Relaxed surfaces of LaIrP (P213)

Miller indices refer to the conventional cell with roughly a = 6.3 Å. A slab's termination, or an adsorbate's site, needn't be the most stable one. Unless it was free, the lattice is the bulk crystal's, which may come from another functional.

A (110) slab with C added as an adsorbate (CIr8La8P8), relaxed in RPBE with the first 13 atoms held:
25
Lattice="6.3663 0 0 0 9.0032 0 0 0 24.1063" pbc="T T F"
La 4.021 6.623 6.744
P 4.309 3.796 7.411
La 2.394 1.528 7.472
Ir 0.351 7.494 7.749
P 5.177 0.14 8.02
Ir 5.874 2.28 8.227
Ir 2.691 4.412 9.008
P 2.149 6.663 8.977
La 5.813 5.353 9.641
Ir 3.666 8.321 9.577
P 1.084 2.903 9.786
La 0.676 8.956 10.57
La 3.859 2.298 11.036
P 4.257 8.35 11.834
Ir 0.544 3 12.014
La 2.578 5.913 11.966
P 5.23 4.54 12.553
Ir 5.81 6.782 12.613
Ir 2.616 8.948 13.329
P 2.078 2.145 13.518
Ir 3.805 3.573 14.131
P 1.045 7.464 14.183
La 5.523 0.789 14.262
La 0.642 4.533 14.935
C 4.973 3.24 15.489
